Relaxed surfaces of CsP3Th2 (P-3m1)

Miller indices refer to the conventional cell with roughly a = 4.2 Å, c = 11.8 Å. A slab's termination, or an adsorbate's site, needn't be the most stable one. Unless it was free, the lattice is the bulk crystal's, which may come from another functional.

A (0001) slab (CsP3Th2), relaxed in r2SCAN with the first 3 atoms held:
6
Lattice="4.2817 0 0 -2.1408 3.708 0 0 0 25.4123" pbc="T T F"
P 0 0 11.351
Th 0 2.472 13.153
P 2.141 1.236 14.512
P 0 2.472 8.271
Th 2.141 1.236 9.477
Cs 0 0 16.915
